Relaxed point defects in NaAsTe (R-3)

Each is one defect in a periodic cell, named by the atoms that it adds and removes. Nearby atoms may have rearranged, and its site needn't be the most stable one. Unless it was free, the lattice is the bulk crystal's, which may come from another functional.

One Na vacancy (As18Na17Te18, charge -1), relaxed in r2SCAN:
53
Lattice="5.8905 -10.2027 0 -5.8905 -10.2027 0 0 0 -14.285" pbc="T T T"
Te -0.521 -16.071 -13.863
Te 2.192 -12.779 -13.881
Te -1.842 -11.992 -13.942
As -4.269 -8.962 -13.609
As 3.928 -9.366 -13.508
As 0.258 -2.096 -13.429
Na -0.354 -9.434 -12.782
Na 2.416 -5.888 -12.733
Na -2.171 -5.153 -12.737
Na 0.209 -17.635 -11.097
Na -3.428 -11.766 -11.09
As 1.84 -7.819 -10.208
As -0.128 -4.707 -10.219
Te -0.02 -11.141 -10.105
As -1.705 -7.9 -10.13
Te 1.929 -15.068 -10.024
Te -2.179 -14.7 -10.003
Na 2.936 -11.91 -9.54
Te -3.724 -9.121 -9.057
Te 3.953 -8.751 -9.026
As 1.697 -5.724 -8.929
Te -0.004 -2.478 -8.927
As 0.118 -8.907 -8.831
As -1.848 -5.807 -8.849
Na -0.22 -16.375 -7.953
Na -2.481 -12.053 -7.952
Na 2.185 -8.457 -6.299
Na -2.413 -7.723 -6.342
Na 0.377 -4.184 -6.256
As -0.257 -11.502 -5.612
As 1.967 -14.431 -5.544
As -1.618 -14.837 -5.433
Te 0.526 -17.927 -5.199
Te -4.053 -11.812 -5.101
Te 3.703 -11.018 -5.136
Te -0.459 -9.247 -4.358
As 1.667 -12.343 -4.273
Te 2.358 -5.923 -4.266
As -1.806 -12.734 -4.156
Te -1.856 -5.154 -4.249
As 0.334 -15.595 -4.116
Na -3.426 -9.228 -3.187
Na 3.796 -8.569 -3.161
Na -0.412 -2.591 -3.061
Na 0.406 -11.019 -1.707
Na 2.099 -15.226 -1.587
Na -2.479 -14.57 -1.571
As -0.325 -18.409 -0.648
As -4.085 -11.066 -0.601
As 4.222 -11.462 -0.481
Te 1.855 -8.451 -0.516
Te -2.348 -7.682 -0.488
Te 0.448 -4.348 -0.406

One As vacancy (As17Na18Te18, charge +1), loosely relaxed in r2SCAN:
53
Lattice="5.8905 -10.2027 0 -5.8905 -10.2027 0 0 0 -14.285" pbc="T T T"
Te -1.478 -11.918 -14.052
Te -0.146 -15.961 -13.969
Te 2.396 -12.371 -13.704
As 4.307 -9.173 -13.626
As 0.47 -2.016 -13.306
Na 2.729 -5.716 -12.663
Na 0.461 -9.72 -12.614
Na -2.27 -4.848 -12.616
Na -2.783 -11.572 -11.256
Na 0.375 -17.734 -11.221
Na 3.532 -11.245 -10.78
As -1.678 -7.99 -10.331
As 1.843 -7.602 -10.298
As -0.308 -4.559 -10.211
Te 1.792 -15.15 -10.004
Te -2.262 -14.438 -9.989
Te 0.426 -11.164 -9.825
Te -3.653 -9.295 -9.267
Te 3.987 -8.534 -9.174
As -1.918 -5.932 -8.975
As 1.608 -5.517 -8.987
As 0.187 -8.768 -8.906
Te -0.538 -2.505 -8.661
Na -0.403 -16.226 -8.011
Na -2.55 -12.022 -7.881
Na 2.328 -12.736 -7.817
Na -2.5 -7.747 -6.502
Na 2.139 -8.523 -6.412
Na 0.163 -4.314 -6.18
Te 0.399 -17.962 -5.424
As -1.77 -14.869 -5.414
As -0.407 -11.635 -5.443
As 1.837 -14.54 -5.307
Te -4.161 -11.898 -5.109
Te 3.539 -11.17 -5.142
Te -0.568 -9.252 -4.464
Te 2.191 -6.031 -4.357
As 0.107 -15.771 -4.084
As 1.538 -12.413 -4.096
As -2.004 -12.85 -4.018
Te -2.011 -5.299 -4.013
Na -3.535 -9.219 -3.434
Na 3.842 -8.577 -3.386
Na -0.363 -2.768 -3.028
Na 0.539 -10.636 -1.797
Na 1.845 -14.537 -1.702
Na -2.52 -14.942 -1.647
As -0.162 -18.221 -0.947
As -3.859 -11.402 -0.744
Te 2.214 -8.234 -0.574
As 4.54 -11.34 -0.474
Te 0.469 -4.348 -0.165
Te -3.644 -8.829 -0.145

One As vacancy (As17Na18Te18, charge -1), relaxed in r2SCAN:
53
Lattice="5.8905 -10.2027 0 -5.8905 -10.2027 0 0 0 -14.285" pbc="T T T"
Te 2.198 -12.811 -13.902
Te -0.239 -16.293 -13.824
As 3.823 -9.309 -13.773
Te -2.051 -11.852 -13.747
As 0.2 -1.688 -13.612
Na 2.576 -5.873 -12.781
Na -2.138 -5.297 -12.834
Na -0.343 -9.511 -12.662
Na 3.512 -11.265 -11.289
Na 0.41 -17.889 -11.209
Na -3.914 -11.947 -11.13
As 1.922 -7.673 -10.165
As -0.281 -4.805 -10.217
As -1.606 -8.102 -10.124
Te 1.873 -15.281 -10.045
Te -2.304 -14.489 -10.029
Te 0.543 -11.177 -9.977
Te -3.605 -9.404 -9.126
Te 4.077 -8.614 -9.066
Te -0.499 -2.509 -9.056
As -1.914 -6.016 -8.854
As 1.662 -5.585 -8.89
As 0.321 -8.905 -8.775
Na -0.348 -16.236 -8.013
Na -2.142 -12.002 -8.026
Na 2.464 -12.595 -7.942
Na -2.435 -7.765 -6.365
Na 0.354 -4.168 -6.318
Na 2.228 -8.383 -6.208
As -0.237 -11.557 -5.524
Te 0.485 -17.901 -5.36
As -1.647 -14.854 -5.381
As 1.943 -14.396 -5.401
Te -4.038 -11.836 -5.225
Te 3.634 -11.038 -5.168
Te -0.495 -9.255 -4.398
Te -1.825 -5.18 -4.271
As 0.299 -15.661 -4.088
As -1.865 -12.752 -4.132
As 1.651 -12.318 -4.108
Te 2.362 -5.912 -4.137
Na -3.497 -9.188 -3.282
Na -0.275 -2.665 -3.053
Na 3.773 -8.579 -2.983
Na 2.237 -15.524 -1.539
Na 0.07 -10.756 -1.538
Na -2.406 -14.415 -1.428
As -0.121 -18.633 -0.668
As 4.091 -11.418 -0.706
As -3.998 -10.373 -0.58
Te 1.597 -8.26 -0.488
Te -2.292 -8.016 -0.475
Te 0.527 -4.11 -0.262

One Te vacancy (As18Na18Te17, charge +1, atomic moments summing to 0.5 μB), relaxed in r2SCAN:
53
Lattice="5.8905 -10.2027 0 -5.8905 -10.2027 0 0 0 -14.285" pbc="T T T"
Te -0.349 -15.97 -13.956
Te -1.806 -11.917 -13.886
As -4.093 -8.846 -13.934
Te 2.259 -12.494 -13.67
As 4.018 -9.258 -13.655
As 0.238 -1.967 -13.545
Na 2.511 -5.787 -12.727
Na -2.149 -4.824 -12.57
Na 0.2 -9.845 -12.53
Na 0.359 -17.686 -11.203
Na -3.649 -11.856 -11.144
Na 3.548 -11.183 -10.899
As -1.587 -8.084 -10.22
As 1.917 -7.716 -10.193
As -0.211 -4.76 -10.201
Te -2.253 -14.516 -10.075
Te 1.895 -15.215 -9.989
Te 0.53 -11.247 -9.741
Te -3.611 -9.342 -9.214
Te 4.102 -8.603 -9.107
As -1.861 -6.018 -8.897
As 1.719 -5.614 -8.928
Te -0.387 -2.519 -8.942
As 0.274 -8.875 -8.777
Na -0.344 -16.241 -7.993
Na -2.27 -12.036 -7.994
Na 2.547 -12.705 -7.836
Na -2.502 -7.81 -6.38
Na 2.232 -8.462 -6.335
Na 0.265 -4.326 -6.286
As -1.726 -14.894 -5.408
As 1.854 -14.505 -5.357
As -0.358 -11.562 -5.432
Te 0.393 -17.981 -5.316
Te -4.115 -11.928 -5.277
Te 3.555 -11.13 -5.151
Te -0.601 -9.26 -4.28
Te 2.24 -5.99 -4.265
As 0.17 -15.731 -4.069
As -1.979 -12.829 -4.1
As 1.566 -12.4 -4.105
Te -1.962 -5.259 -4.116
Na -3.644 -9.429 -3.407
Na 3.772 -8.592 -3.217
Na -0.369 -2.718 -3.164
Na 1.914 -14.728 -1.652
Na 0.353 -10.867 -1.665
Na -2.545 -14.619 -1.576
As -0.203 -18.293 -0.788
As -3.979 -11.017 -0.701
As 4.235 -11.35 -0.618
Te 1.902 -8.321 -0.527
Te 0.362 -4.302 -0.345

One interstitial Na atom (As18Na19Te18, charge +1), relaxed in r2SCAN:
55
Lattice="5.8905 -10.2027 0 -5.8905 -10.2027 0 0 0 -14.285" pbc="T T T"
Te -0.454 -16.037 -13.914
Te 2.252 -12.72 -13.851
Te -1.829 -12.019 -13.853
As 4.003 -9.331 -13.651
As -4.228 -8.969 -13.667
As 0.236 -2.057 -13.551
Na -0.35 -9.471 -12.691
Na 2.481 -5.849 -12.731
Na -2.13 -5.147 -12.744
Na 0.356 -17.68 -11.255
Na -3.683 -11.91 -11.216
Na 3.376 -11.174 -11.211
As -1.589 -8.021 -10.053
As -0.258 -4.791 -10.124
Te 1.881 -15.231 -10.013
Te -2.305 -14.515 -10.01
Te 0.454 -11.122 -9.989
As 1.844 -7.638 -10.043
Te -3.627 -9.408 -9.26
Te 4.135 -8.542 -9.181
Te -0.586 -2.416 -9.176
As -1.939 -5.953 -8.761
As 1.683 -5.532 -8.767
As 0.262 -8.915 -8.67
Na -2.166 -12.012 -8.057
Na -0.281 -16.243 -7.97
Na 2.365 -12.644 -8.024
Na 0 -0.004 -7.144
Na -2.366 -7.763 -6.268
Na 0.288 -4.165 -6.321
Na 2.159 -8.4 -6.232
As -0.262 -11.493 -5.618
As -1.681 -14.872 -5.527
As 1.935 -14.452 -5.531
Te 0.588 -17.987 -5.121
Te -4.132 -11.863 -5.108
Te 3.625 -10.997 -5.031
Te -0.458 -9.287 -4.298
Te 2.308 -5.89 -4.282
Te -1.883 -5.173 -4.279
As 0.256 -15.616 -4.164
As -1.843 -12.771 -4.244
As 1.589 -12.386 -4.234
Na -3.382 -9.233 -3.085
Na 3.684 -8.493 -3.078
Na -0.356 -2.722 -3.033
Na -2.48 -14.558 -1.558
Na 0.341 -10.933 -1.596
Na 2.128 -15.264 -1.548
As -0.235 -18.348 -0.747
As 4.227 -11.435 -0.628
As -4 -11.074 -0.642
Te 1.825 -8.388 -0.432
Te -2.25 -7.688 -0.442
Te 0.453 -4.371 -0.38

One interstitial As atom (As19Na18Te18, charge +1), relaxed in r2SCAN:
55
Lattice="5.8905 -10.2027 0 -5.8905 -10.2027 0 0 0 -14.285" pbc="T T T"
Te -0.513 -15.991 -14.026
Te -1.791 -11.954 -13.908
Te 2.274 -12.68 -13.775
As 3.987 -9.28 -13.636
As -4.232 -8.897 -13.583
As 0.302 -2.037 -13.472
Na 2.368 -5.931 -12.906
Na -0.29 -9.375 -12.797
Na -2.162 -5.125 -12.74
Na -0.025 -17.466 -11.222
Na 3.4 -11.183 -11.15
Na -3.132 -11.899 -11.047
Te -2.153 -14.868 -10.257
As -0.143 -4.864 -10.304
As -1.668 -8.007 -10.174
Te 0.324 -11.167 -10.083
As 1.821 -7.792 -10.147
Te 1.941 -15.133 -9.931
Te -3.85 -9.001 -8.965
Te 3.948 -8.806 -9.039
Te -0.365 -2.54 -9.014
As -1.8 -5.945 -8.882
As 1.736 -5.663 -8.936
As 0.128 -8.936 -8.781
Na -1.458 -12.793 -8.064
Na -0.186 -16.573 -7.952
Na 2.47 -12.412 -7.977
As -4.196 -11.435 -7.881
Na 2.132 -8.433 -6.321
Na -2.442 -7.72 -6.25
Na 0.239 -4.264 -6.29
As -1.72 -14.837 -5.545
As 1.857 -14.42 -5.482
As -0.275 -11.475 -5.543
Te 0.433 -17.943 -5.162
Te 3.576 -11.077 -5.241
Te -4.176 -11.731 -5.136
Te 2.248 -5.892 -4.374
Te -0.5 -9.241 -4.292
As -1.924 -12.749 -4.246
As 1.596 -12.358 -4.177
Te -1.966 -5.182 -4.238
As 0.173 -15.594 -4.139
Na 3.764 -8.547 -3.227
Na -3.437 -9.008 -3.071
Na -0.544 -2.643 -3.077
Na -2.528 -14.513 -1.652
Na 0.389 -10.96 -1.638
Na 2.079 -15.177 -1.521
As -0.22 -18.349 -0.732
As -4.007 -10.994 -0.59
Te 1.878 -8.412 -0.596
As 4.275 -11.415 -0.534
Te 0.433 -4.277 -0.473
Te -2.294 -7.608 -0.428

One interstitial As atom (As19Na18Te18, charge +3), relaxed in r2SCAN:
55
Lattice="5.8905 -10.2027 0 -5.8905 -10.2027 0 0 0 -14.285" pbc="T T T"
Te -0.449 -16.02 -13.982
Te 2.238 -12.729 -13.893
Te -1.809 -12.04 -13.868
As 4.005 -9.311 -13.674
As -4.199 -8.981 -13.665
As 0.202 -2.049 -13.545
Na -0.41 -9.441 -12.728
Na 2.505 -5.891 -12.717
Na -2.09 -5.131 -12.749
Na 0.41 -17.59 -11.361
Na -3.655 -11.96 -11.297
Na 3.314 -11.164 -11.327
Te 2.001 -15.164 -10.043
Te -2.312 -14.598 -10.038
Te 0.404 -11.008 -10.047
As -1.646 -7.965 -9.774
As -0.206 -4.768 -9.772
As 1.875 -7.624 -9.741
Te -3.769 -9.435 -9.198
Te 4.282 -8.687 -9.168
Te -0.48 -2.214 -9.165
As 0.24 -8.955 -8.483
As -2.016 -5.884 -8.509
As 1.812 -5.491 -8.504
Na 2.361 -12.548 -8.176
Na -2.103 -12.049 -8.209
Na -0.218 -16.226 -8.12
As 5.839 -10.194 -7.138
Na 0.228 -4.172 -6.17
Na 2.075 -8.336 -6.065
Na -2.376 -7.875 -6.123
As -1.817 -14.913 -5.775
As 2.016 -14.536 -5.803
As -0.254 -11.454 -5.812
Te 0.469 -18.194 -5.127
Te -4.269 -11.726 -5.114
Te 3.791 -10.954 -5.091
As 1.657 -12.44 -4.56
As 0.206 -15.637 -4.519
As -1.87 -12.787 -4.528
Te -2.001 -5.248 -4.266
Te -0.401 -9.4 -4.246
Te 2.314 -5.806 -4.233
Na -3.317 -9.26 -2.974
Na 3.655 -8.431 -2.982
Na -0.369 -2.852 -2.928
Na 2.084 -15.279 -1.551
Na -2.505 -14.517 -1.553
Na 0.386 -10.934 -1.552
As -0.199 -18.353 -0.749
As 4.209 -11.425 -0.644
As -3.997 -11.102 -0.621
Te 1.813 -8.361 -0.409
Te -2.233 -7.674 -0.428
Te 0.457 -4.39 -0.289

One interstitial As atom (As19Na18Te18, charge -1), loosely relaxed in r2SCAN:
55
Lattice="5.8905 -10.2027 0 -5.8905 -10.2027 0 0 0 -14.285" pbc="T T T"
Te 2.273 -12.799 -13.989
Te -1.753 -11.968 -14.046
Te -0.521 -16.124 -13.675
As 0.307 -2.202 -13.687
As 3.988 -9.487 -13.588
As -4.213 -9.013 -13.617
Na -0.375 -9.327 -12.75
Na 2.28 -5.827 -12.787
Na -2.157 -5.179 -12.733
Na -3.066 -11.713 -11.209
Na 3.158 -11.52 -11.125
Na 0.184 -17.722 -11.021
As 0.045 -4.63 -10.609
As 0.018 -2.234 -10.49
As -1.69 -7.716 -10.204
As 1.948 -7.519 -10.213
Te 0.208 -10.955 -10.039
Te 1.895 -14.936 -9.921
Te -1.96 -14.577 -9.918
Te -3.622 -9.029 -9.046
Te 3.838 -8.923 -9.018
As -1.678 -5.532 -9.026
As 1.756 -5.415 -8.979
As 0.19 -8.621 -8.915
Na -2.166 -11.904 -8.054
Te -0.537 -1.669 -8.03
Na -0.198 -16.635 -7.909
Na 2.247 -12.353 -7.837
Na 0.297 -4.424 -6.451
Na -2.461 -7.788 -6.381
Na 2.071 -8.527 -6.297
Te -4.029 -12.064 -5.579
As -0.307 -11.719 -5.46
As -1.68 -14.998 -5.399
As 1.862 -14.561 -5.409
Te 0.456 -18.118 -5.138
Te 3.467 -11.067 -4.968
Te -0.551 -9.375 -4.404
Te 2.259 -6.071 -4.276
Te -1.866 -5.294 -4.313
As -1.964 -12.921 -4.132
As 1.555 -12.515 -4.051
As 0.224 -15.788 -4.032
Na -0.287 -2.696 -3.374
Na -3.437 -9.4 -3.256
Na 3.775 -8.585 -3.092
Na 0.409 -10.877 -1.706
Na 2.106 -15.298 -1.611
Na -2.316 -14.653 -1.571
Te 0.539 -4.377 -0.786
As 4.279 -11.492 -0.709
As -3.997 -11.045 -0.718
As -0.272 -18.388 -0.604
Te -2.331 -7.67 -0.492
Te 1.892 -8.444 -0.437

One interstitial As atom (As19Na18Te18, charge -3), relaxed in r2SCAN:
55
Lattice="5.8905 -10.2027 0 -5.8905 -10.2027 0 0 0 -14.285" pbc="T T T"
As -4.273 -8.864 -13.651
Te 2.431 -12.818 -13.625
Te -1.869 -11.837 -13.647
As 3.94 -9.469 -13.649
As 0.353 -2.066 -13.636
Te -0.656 -16.18 -13.534
Na 2.155 -5.853 -12.803
Na -0.247 -9.277 -12.705
Na -2.099 -5.366 -12.733
Na 0.305 -17.806 -10.857
Na -3.803 -11.774 -10.891
Na 3.515 -11.131 -10.866
As -0.254 -4.628 -10.534
As -1.699 -8.017 -10.405
As 1.945 -7.634 -10.422
Te 1.77 -15.166 -9.974
Te -2.234 -14.426 -9.994
Te 0.495 -11.138 -9.937
As -1.807 -5.918 -9.165
As 1.567 -5.566 -9.192
As 0.238 -8.71 -9.066
Te -3.668 -9.268 -8.885
Te -0.35 -2.334 -8.898
Te 4.02 -8.663 -8.849
Na 2.488 -12.7 -7.884
Na -2.016 -11.87 -7.924
Na -0.447 -16.208 -7.83
As 5.882 -10.205 -7.145
Na 0.447 -4.2 -6.459
Na 2.02 -8.537 -6.372
Na -2.486 -7.707 -6.406
Te 0.356 -18.07 -5.395
Te -4.013 -11.749 -5.439
Te 3.679 -11.139 -5.411
As -0.232 -11.696 -5.218
As -1.569 -14.846 -5.102
As 1.81 -14.485 -5.122
Te -0.494 -9.267 -4.351
Te 2.231 -5.984 -4.296
Te -1.768 -5.244 -4.316
As -1.946 -12.776 -3.875
As 1.699 -12.393 -3.877
As 0.254 -15.782 -3.763
Na -3.515 -9.275 -3.422
Na 3.8 -8.633 -3.408
Na -0.305 -2.601 -3.432
Na 2.09 -15.036 -1.557
Na 0.247 -11.127 -1.587
Na -2.161 -14.554 -1.488
Te 0.65 -4.225 -0.756
As -0.356 -18.337 -0.658
Te -2.435 -7.583 -0.663
As 4.269 -11.538 -0.64
As -3.944 -10.933 -0.644
Te 1.867 -8.566 -0.648

One interstitial As atom (As19Na18Te18, charge +2, atomic moments summing to 0.5 μB), loosely relaxed in r2SCAN:
55
Lattice="5.8905 -10.2027 0 -5.8905 -10.2027 0 0 0 -14.285" pbc="T T T"
Te -0.469 -16.035 -13.924
Te 2.263 -12.747 -13.868
Te -1.82 -12.01 -13.842
As 3.996 -9.336 -13.663
As -4.205 -8.964 -13.659
As 0.223 -2.049 -13.558
Na -0.394 -9.418 -12.702
Na 2.471 -5.894 -12.69
Na -2.069 -5.155 -12.75
Na 0.383 -17.643 -11.29
Na 3.416 -11.212 -11.25
Na -3.714 -11.961 -11.23
Te 1.983 -15.206 -10.038
Te -2.308 -14.583 -10.013
Te 0.44 -11.041 -10.045
As -0.202 -4.844 -9.9
As -1.656 -8.005 -9.838
As 1.881 -7.613 -9.81
Te -3.761 -9.448 -9.159
Te 4.227 -8.726 -9.149
Te -0.426 -2.32 -9.039
As 0.248 -8.94 -8.551
As -1.969 -5.926 -8.581
As 1.763 -5.508 -8.565
Na 2.399 -12.588 -8.177
Na -2.117 -12.031 -8.169
Na -0.223 -16.285 -8.066
As 5.802 -10.194 -7.091
Na -2.429 -7.881 -6.17
Na 0.235 -4.103 -6.226
Na 2.08 -8.345 -6.112
As 1.973 -14.504 -5.751
As -0.269 -11.467 -5.757
As -1.771 -14.89 -5.718
Te 0.4 -18.101 -5.231
Te -4.221 -11.675 -5.112
Te 3.809 -10.92 -5.098
As -1.876 -12.794 -4.46
As 1.667 -12.407 -4.527
As 0.204 -15.542 -4.398
Te -0.434 -9.37 -4.254
Te -1.983 -5.215 -4.286
Te 2.31 -5.808 -4.249
Na -3.415 -9.215 -3.046
Na 3.704 -8.408 -3.035
Na -0.342 -2.811 -2.987
Na 2.069 -15.256 -1.578
Na -2.451 -14.508 -1.57
Na 0.392 -10.984 -1.589
As -0.22 -18.352 -0.73
As 4.218 -11.438 -0.645
As -3.99 -11.073 -0.628
Te -2.255 -7.661 -0.458
Te 1.822 -8.391 -0.436
Te 0.486 -4.375 -0.341

One interstitial As atom (As19Na18Te18, charge -2, atomic moments summing to 0.5 μB), relaxed in r2SCAN:
55
Lattice="5.8905 -10.2027 0 -5.8905 -10.2027 0 0 0 -14.285" pbc="T T T"
Te 2.378 -12.803 -13.724
Te -1.865 -11.869 -13.717
Te -0.618 -16.154 -13.554
As 3.961 -9.446 -13.642
As -4.267 -8.889 -13.637
As 0.322 -2.082 -13.638
Na 2.185 -5.897 -12.828
Na -0.315 -9.295 -12.687
Na -2.184 -5.312 -12.668
Na -3.749 -11.791 -10.953
Na 3.468 -11.138 -10.968
Na 0.302 -17.833 -10.883
As -0.264 -4.699 -10.4
As -1.697 -7.97 -10.288
As 1.886 -7.586 -10.332
Te -2.247 -14.45 -9.99
Te 0.455 -11.107 -10.01
Te 1.78 -15.187 -9.923
As 1.598 -5.543 -9.054
As 0.228 -8.741 -8.983
As -1.846 -5.914 -8.997
Te -0.371 -2.322 -8.998
Te -3.642 -9.326 -8.894
Te 3.958 -8.683 -8.889
Na 2.477 -12.597 -7.944
Na -2.012 -11.926 -7.944
Na -0.432 -16.291 -7.838
As 5.882 -10.206 -7.144
Na 0.435 -4.119 -6.453
Na 2.013 -8.482 -6.345
Na -2.473 -7.813 -6.344
Te -3.955 -11.725 -5.402
Te 3.65 -11.076 -5.402
Te 0.375 -18.085 -5.289
As 1.848 -14.49 -5.294
As -0.223 -11.665 -5.305
As -1.597 -14.866 -5.238
Te -1.778 -5.223 -4.371
Te -0.456 -9.3 -4.276
Te 2.247 -5.957 -4.3
As -1.886 -12.819 -3.963
As 1.696 -12.439 -3.997
As 0.267 -15.711 -3.895
Na -0.303 -2.573 -3.412
Na -3.47 -9.269 -3.318
Na 3.749 -8.617 -3.335
Na 2.186 -15.093 -1.628
Na 0.31 -11.112 -1.601
Na -2.188 -14.51 -1.471
As -0.329 -18.322 -0.653
As 4.262 -11.51 -0.654
Te 0.613 -4.25 -0.738
As -3.969 -10.954 -0.649
Te 1.856 -8.534 -0.577
Te -2.378 -7.601 -0.566

One interstitial Te atom (As18Na18Te19, charge +2), relaxed in r2SCAN:
55
Lattice="5.8905 -10.2027 0 -5.8905 -10.2027 0 0 0 -14.285" pbc="T T T"
Te -2.02 -12.156 -13.882
As 4.081 -9.323 -13.666
Te -0.308 -16.088 -13.645
Te 2.096 -12.399 -13.593
As -4.267 -9.004 -13.566
As 0.059 -2.084 -13.533
Na 2.514 -5.877 -12.646
Na 2.901 -15.288 -12.504
Na 0.044 -9.795 -12.53
Na -3.678 -11.962 -11.072
Na 0.251 -17.791 -10.864
Na 3.489 -11.082 -10.918
As -0.338 -4.793 -10.38
As -1.69 -8.099 -10.23
As 1.887 -7.784 -10.174
Te -2.24 -14.602 -10.028
Te 0.496 -11.252 -9.799
Te 1.732 -15.256 -9.672
Te -3.613 -9.445 -9.155
Te -0.414 -2.53 -9.143
As 1.596 -5.626 -9.04
Te 3.955 -8.655 -8.866
As -1.866 -6.018 -8.891
As 0.181 -8.893 -8.812
Na -2.024 -12.074 -8.05
Na 2.566 -12.604 -7.865
Na -0.499 -16.319 -7.776
Na 0.635 -4.158 -6.566
Na -2.555 -8.184 -6.462
Na 2.021 -8.467 -6.276
Te -3.895 -11.811 -5.396
As -1.656 -14.865 -5.286
As 1.822 -14.461 -5.293
As -0.185 -11.62 -5.346
Te 0.424 -18.014 -5.127
Te 3.59 -11.12 -5.141
Te -1.761 -5.28 -4.652
Te -0.458 -9.281 -4.298
Te 2.241 -5.924 -4.228
As -1.902 -12.769 -4.031
As 0.239 -15.755 -3.932
As 1.7 -12.4 -3.947
Na -0.202 -2.521 -3.398
Na -3.501 -9.425 -3.274
Na 3.66 -8.603 -3.198
Te -1.477 -5.742 -1.792
Na -2.204 -14.844 -1.602
Na 0.196 -10.773 -1.561
Na 1.507 -14.527 -1.434
As -0.136 -18.292 -0.721
Te 0.696 -4.159 -0.712
As 4.114 -11.441 -0.646
As -4.173 -11.077 -0.581
Te -2.046 -8.316 -0.523
Te 1.948 -8.289 -0.437

One interstitial Te atom (As18Na18Te19, charge +4), relaxed in r2SCAN:
55
Lattice="5.8905 -10.2027 0 -5.8905 -10.2027 0 0 0 -14.285" pbc="T T T"
Te -0.453 -16.007 -14.064
Te 2.219 -12.736 -13.883
Te -1.793 -12.046 -13.867
As 3.994 -9.292 -13.701
As -4.184 -8.979 -13.654
As 0.175 -2.048 -13.525
Na -0.406 -9.435 -12.736
Na 2.533 -5.935 -12.73
Na -2.106 -5.126 -12.744
Na 0.408 -17.512 -11.427
Na 3.317 -11.144 -11.379
Na -3.631 -12.07 -11.334
Te -2.272 -14.646 -10.063
Te 0.438 -11.023 -10.082
Te 2.005 -15.18 -10.03
As -1.605 -7.981 -9.786
As 1.865 -7.621 -9.791
As -0.199 -4.846 -9.816
Te -3.724 -9.454 -9.321
Te 4.262 -8.672 -9.304
Te -0.452 -2.304 -9.281
As 0.279 -8.981 -8.508
As -2.013 -5.915 -8.516
As 1.83 -5.505 -8.535
Na -1.981 -12.085 -8.289
Na 2.378 -12.584 -8.226
Na -0.231 -16.228 -8.115
Te 0.001 -0.001 -7.157
Na 0.232 -4.181 -6.172
Na -2.374 -7.814 -6.059
Na 1.972 -8.328 -6
As -1.827 -14.902 -5.755
As 2.015 -14.49 -5.774
As -0.279 -11.423 -5.783
Te 0.453 -18.102 -5.023
Te -4.261 -11.735 -4.998
Te 3.724 -10.954 -4.982
As 0.202 -15.563 -4.476
As -1.865 -12.785 -4.501
As 1.605 -12.424 -4.504
Te -2.004 -5.22 -4.255
Te -0.445 -9.385 -4.204
Te 2.276 -5.762 -4.228
Na 3.631 -8.339 -2.963
Na -3.332 -9.262 -2.915
Na -0.399 -2.886 -2.861
Na -2.532 -14.472 -1.554
Na 0.404 -10.972 -1.552
Na 2.106 -15.282 -1.544
As -0.177 -18.361 -0.765
As 4.183 -11.428 -0.635
As -3.995 -11.115 -0.587
Te 1.793 -8.361 -0.421
Te -2.22 -7.671 -0.408
Te 0.451 -4.401 -0.226

One interstitial Te atom (As18Na18Te19, charge -2), relaxed in r2SCAN:
55
Lattice="5.8905 -10.2027 0 -5.8905 -10.2027 0 0 0 -14.285" pbc="T T T"
Te 2.382 -12.81 -13.711
Te -1.886 -11.906 -13.711
As 3.956 -9.461 -13.655
As -4.267 -8.901 -13.653
As 0.317 -2.097 -13.662
Te -0.641 -16.185 -13.52
Na 2.161 -5.886 -12.878
Na -0.235 -9.405 -12.709
Na -2.207 -5.349 -12.706
Na -3.712 -11.784 -10.976
Na 3.5 -11.189 -10.972
Na 0.33 -17.785 -10.913
As -0.193 -4.679 -10.611
As -1.615 -7.999 -10.452
As 1.958 -7.612 -10.467
Te 1.819 -15.165 -9.97
Te -2.16 -14.427 -10.002
Te 0.526 -11.139 -9.939
As -1.749 -5.913 -9.192
As 1.632 -5.547 -9.221
As 0.288 -8.71 -9.081
Te -0.322 -2.451 -9.073
Te -3.521 -9.225 -9.011
Te 3.963 -8.603 -8.978
Na 2.549 -12.687 -7.904
Na -2 -11.885 -7.947
Na -0.381 -16.253 -7.825
Te -5.855 -10.226 -7.155
Na 0.496 -4.223 -6.508
Na 2.045 -8.555 -6.382
Na -2.466 -7.774 -6.385
Te -3.893 -11.85 -5.338
Te 3.578 -11.201 -5.294
Te 0.399 -17.998 -5.223
As -0.227 -11.73 -5.221
As -1.54 -14.907 -5.093
As 1.821 -14.53 -5.132
Te -1.735 -5.269 -4.382
Te -0.47 -9.313 -4.334
Te 2.243 -6.017 -4.305
As 1.683 -12.447 -3.863
As -1.89 -12.847 -3.845
As 0.282 -15.767 -3.694
Na -0.282 -2.645 -3.422
Na -3.451 -9.28 -3.327
Na 3.736 -8.66 -3.324
Na 2.349 -15.069 -1.637
Na 0.268 -11.106 -1.581
Na -2.202 -14.568 -1.436
Te 0.591 -4.26 -0.775
As -0.336 -18.329 -0.656
As 4.254 -11.523 -0.669
As -3.97 -10.967 -0.662
Te 1.854 -8.543 -0.599
Te -2.367 -7.637 -0.592
